Relaxed point defects in Ge (Pm-3n)

Each is one defect in a periodic cell, named by the atoms that it adds and removes. Nearby atoms may have rearranged, and its site needn't be the most stable one. Unless it was free, the lattice is the bulk crystal's, which may come from another functional.

P in place of one Ge atom (Ge91P, charge -1), relaxed in r2SCAN:
92
Lattice="10.5862 10.5862 0 10.5862 0 -10.5862 0 10.5862 -10.5862" pbc="T T T"
P 12.515 12.538 -19.251
Ge 19.247 19.28 -19.228
Ge 15.883 14.629 -19.147
Ge 15.876 17.115 -19.137
Ge 11.936 10.643 -17.97
Ge 9.421 10.669 -17.958
Ge 13.931 13.818 -17.874
Ge 17.831 17.848 -17.839
Ge 12.614 15.791 -17.164
Ge 19.134 15.896 -17.132
Ge 7.972 10.609 -15.912
Ge 13.257 10.575 -15.872
Ge 14.668 12.595 -15.874
Ge 17.143 12.62 -15.878
Ge 14.629 19.13 -15.896
Ge 17.12 19.156 -15.894
Ge 12.628 15.855 -14.673
Ge 19.135 15.894 -14.655
Ge 7.23 7.249 -13.948
Ge 13.926 7.219 -13.929
Ge 9.346 10.578 -13.852
Ge 7.247 13.935 -13.916
Ge 13.952 13.924 -13.947
Ge 17.841 13.94 -13.936
Ge 13.931 17.809 -13.95
Ge 11.828 10.565 -13.847
Ge 10.58 5.255 -13.26
Ge 10.595 15.872 -13.244
Ge 15.893 14.634 -12.627
Ge 15.878 17.113 -12.633
Ge 8.652 8.631 -12.525
Ge 12.51 8.615 -12.524
Ge 8.656 12.526 -12.531
Ge 12.541 12.513 -12.539
Ge 19.247 12.537 -12.539
Ge 12.538 19.214 -12.533
Ge 10.591 3.273 -11.797
Ge 10.575 7.284 -11.805
Ge 10.602 13.838 -11.834
Ge 10.591 17.909 -11.827
Ge 5.299 7.925 -10.59
Ge 15.878 7.936 -10.586
Ge 3.271 9.318 -10.585
Ge 7.331 9.348 -10.589
Ge 13.846 9.334 -10.588
Ge 17.913 9.358 -10.594
Ge 7.334 11.826 -10.587
Ge 13.85 11.815 -10.59
Ge 17.906 11.829 -10.583
Ge 5.306 13.23 -10.58
Ge 15.889 13.232 -10.593
Ge 3.262 11.808 -10.471
Ge 9.439 4.057 -9.78
Ge 10.59 7.34 -9.306
Ge 10.6 13.845 -9.35
Ge 10.585 17.926 -9.341
Ge 8.66 2.014 -8.682
Ge 1.962 8.63 -8.651
Ge 5.3 6.523 -8.552
Ge 12.535 8.642 -8.635
Ge 8.638 8.654 -8.642
Ge 8.651 12.54 -8.64
Ge 12.536 12.517 -8.643
Ge 5.31 4.045 -8.549
Ge 10.573 5.258 -7.97
Ge 10.593 15.884 -7.941
Ge 9.349 10.593 -7.327
Ge 11.832 10.58 -7.316
Ge 7.23 3.334 -7.218
Ge 3.355 7.227 -7.238
Ge 7.237 7.237 -7.231
Ge 13.914 7.195 -7.243
Ge 7.24 13.943 -7.241
Ge 13.95 13.924 -7.239
Ge 2.045 5.279 -6.535
Ge 8.563 5.302 -6.529
Ge 4.058 2.031 -5.279
Ge 6.539 2.035 -5.27
Ge 4.052 8.539 -5.286
Ge 6.529 8.549 -5.288
Ge 7.949 10.586 -5.287
Ge 13.231 10.581 -5.276
Ge 2.031 5.277 -4.057
Ge 8.55 5.293 -4.052
Ge 3.338 3.325 -3.322
Ge 7.231 7.231 -3.344
Ge 9.351 10.587 -3.25
Ge 11.838 10.594 -3.224
Ge 5.295 4.044 -2.029
Ge 5.285 6.525 -2.03
Ge 1.951 1.934 -1.86
Ge 8.644 8.639 -1.941

P in place of one Ge atom (Ge183P, charge +1), relaxed in r2SCAN:
184
Lattice="10.5862 -10.5862 -10.5862 10.5862 10.5862 -10.5862 10.5862 -10.5862 10.5862" pbc="T T T"
Ge 19.231 1.935 -19.231
Ge 19.926 0.003 -17.92
Ge 17.122 -2.033 -15.881
Ge 18.528 0.004 -15.872
Ge 17.122 2.035 -15.883
Ge 19.138 -5.293 -14.637
Ge 23.205 -5.295 -14.637
Ge 13.933 -3.351 -13.934
Ge 24.519 -3.35 -13.933
Ge 17.827 -3.347 -13.935
Ge 13.933 3.346 -13.935
Ge 19.927 -0.004 -13.84
Ge 21.171 -5.294 -13.232
Ge 15.879 -6.532 -12.62
Ge 26.461 -6.535 -12.618
Ge 15.881 -4.051 -12.62
Ge 15.876 4.053 -12.618
Ge 12.533 -1.941 -12.532
Ge 19.229 -1.948 -12.526
Ge 12.531 1.943 -12.529
Ge 21.173 -7.326 -11.828
Ge 21.175 -3.262 -11.828
Ge 17.911 -9.352 -10.588
Ge 13.829 -9.331 -10.56
Ge 24.433 -9.347 -10.587
Ge 28.494 -9.347 -10.591
Ge 15.884 -7.932 -10.58
Ge 26.464 -7.939 -10.585
Ge 15.878 -2.644 -10.59
Ge 13.846 -1.242 -10.583
Ge 17.911 -1.239 -10.586
Ge 13.847 1.239 -10.585
Ge 17.91 1.24 -10.585
Ge 15.88 2.645 -10.588
Ge 10.584 -3.264 -9.353
Ge 10.616 -7.346 -9.332
Ge 21.172 -7.325 -9.347
Ge 21.174 -3.261 -9.345
Ge 10.584 3.257 -9.347
Ge 10.585 7.32 -9.344
Ge 23.117 -12.529 -8.642
P 12.537 -8.64 -8.637
Ge 19.226 -8.641 -8.643
Ge 23.116 -8.642 -8.644
Ge 15.877 -6.531 -8.562
Ge 26.463 -6.531 -8.555
Ge 15.882 -4.048 -8.557
Ge 8.643 -1.945 -8.642
Ge 12.527 -1.95 -8.639
Ge 19.23 -1.944 -8.645
Ge 8.642 1.94 -8.642
Ge 12.529 1.942 -8.644
Ge 15.875 4.051 -8.554
Ge 8.644 8.637 -8.645
Ge 10.593 -5.292 -7.932
Ge 21.172 -5.294 -7.942
Ge 10.587 5.288 -7.939
Ge 11.841 -10.561 -7.345
Ge 19.931 -10.587 -7.327
Ge 22.416 -10.583 -7.327
Ge 13.916 -7.253 -7.253
Ge 9.347 -0.003 -7.326
Ge 11.829 0 -7.326
Ge 19.931 -0.002 -7.328
Ge 13.933 -13.933 -7.235
Ge 7.243 -7.232 -7.244
Ge 17.822 -7.236 -7.236
Ge 24.518 -7.238 -7.24
Ge 13.939 -3.353 -7.239
Ge 7.24 -3.347 -7.24
Ge 17.828 -3.347 -7.24
Ge 13.932 3.344 -7.238
Ge 7.241 7.236 -7.237
Ge 8.552 -5.292 -6.531
Ge 12.61 -5.293 -6.531
Ge 19.139 -5.291 -6.535
Ge 23.206 -5.292 -6.537
Ge 8.553 5.29 -6.535
Ge 12.619 5.291 -6.535
Ge 14.641 -12.622 -5.292
Ge 17.124 -12.621 -5.292
Ge 25.224 -12.62 -5.295
Ge 13.243 -10.584 -5.293
Ge 18.527 -10.587 -5.294
Ge 23.82 -10.589 -5.294
Ge 14.641 -8.565 -5.296
Ge 17.125 -8.554 -5.294
Ge 25.224 -8.553 -5.296
Ge 6.535 -2.033 -5.294
Ge 14.638 -2.033 -5.292
Ge 17.121 -2.034 -5.294
Ge 7.94 0.001 -5.294
Ge 13.233 -0.002 -5.294
Ge 18.524 0.002 -5.297
Ge 6.534 2.031 -5.294
Ge 14.638 2.032 -5.292
Ge 17.12 2.034 -5.294
Ge 23.206 -15.883 -4.052
Ge 19.139 -5.294 -4.05
Ge 23.208 -5.293 -4.052
Ge 19.138 -15.881 -4.049
Ge 8.553 -5.293 -4.046
Ge 12.62 -5.293 -4.045
Ge 13.936 -7.238 -3.354
Ge 17.822 -17.823 -3.346
Ge 17.826 -13.934 -3.345
Ge 11.82 -10.588 -3.265
Ge 19.933 -10.588 -3.261
Ge 22.416 -10.584 -3.261
Ge 7.238 -7.238 -3.347
Ge 17.825 -7.239 -3.345
Ge 3.35 -3.347 -3.348
Ge 7.239 -3.345 -3.348
Ge 13.934 -3.346 -3.346
Ge 17.825 -3.348 -3.349
Ge 9.344 -0.002 -3.262
Ge 11.828 0.002 -3.262
Ge 19.93 -0.004 -3.261
Ge 3.352 3.345 -3.347
Ge 7.24 3.346 -3.348
Ge 13.931 3.346 -3.348
Ge 21.174 -15.873 -2.642
Ge 10.585 -5.294 -2.642
Ge 21.175 -5.296 -2.647
Ge 15.88 -14.641 -2.032
Ge 12.535 -8.648 -1.95
Ge 15.879 -6.535 -2.032
Ge 15.881 -4.054 -2.034
Ge 5.294 -4.05 -2.031
Ge 12.531 -12.529 -1.947
Ge 19.227 -12.527 -1.944
Ge 8.641 -8.642 -1.943
Ge 19.228 -8.646 -1.944
Ge 8.645 -1.944 -1.945
Ge 12.53 -1.941 -1.945
Ge 19.229 -1.945 -1.943
Ge 8.643 1.942 -1.945
Ge 12.53 1.943 -1.944
Ge 19.226 1.941 -1.945
Ge 21.18 -17.921 -1.246
Ge 21.173 -13.841 -1.246
Ge 10.591 -7.329 -1.244
Ge 21.172 -7.328 -1.242
Ge 10.589 -3.26 -1.24
Ge 21.173 -3.262 -1.241
Ge 15.879 -13.233 -0.001
Ge 13.849 -11.827 -0.002
Ge 17.912 -11.828 0
Ge 13.848 -9.349 -0.001
Ge 17.91 -9.349 0.001
Ge 15.88 -7.943 -0.001
Ge 5.298 -2.641 0.003
Ge 15.875 -2.648 0.002
Ge 3.255 -1.241 0.005
Ge 7.331 -1.242 -0.001
Ge 13.847 -1.239 -0.001
Ge 17.911 -1.241 -0.001
Ge 10.588 -7.327 1.24
Ge 10.588 -3.262 1.243
Ge 12.531 -12.529 1.943
Ge 8.643 -8.645 1.944
Ge 12.531 -8.645 1.942
Ge 1.944 -1.943 1.937
Ge 8.643 -1.945 1.944
Ge 15.881 -14.638 2.031
Ge 15.879 -6.536 2.031
Ge 5.293 -4.053 2.031
Ge 15.882 -4.055 2.033
Ge 10.585 -5.294 2.645
Ge 13.934 -13.934 3.345
Ge 11.828 -10.585 3.258
Ge 7.238 -7.239 3.345
Ge 13.934 -7.241 3.346
Ge 17.825 -7.24 3.346
Ge 7.239 -3.348 3.347
Ge 13.934 -3.35 3.346
Ge 12.62 -5.297 4.048
Ge 8.552 -5.295 4.051
Ge 14.639 -12.619 5.291
Ge 13.235 -10.588 5.289
Ge 14.639 -8.556 5.291
Ge 11.828 -10.589 7.321
Ge 12.529 -12.528 8.639
Ge 12.525 -8.645 8.641
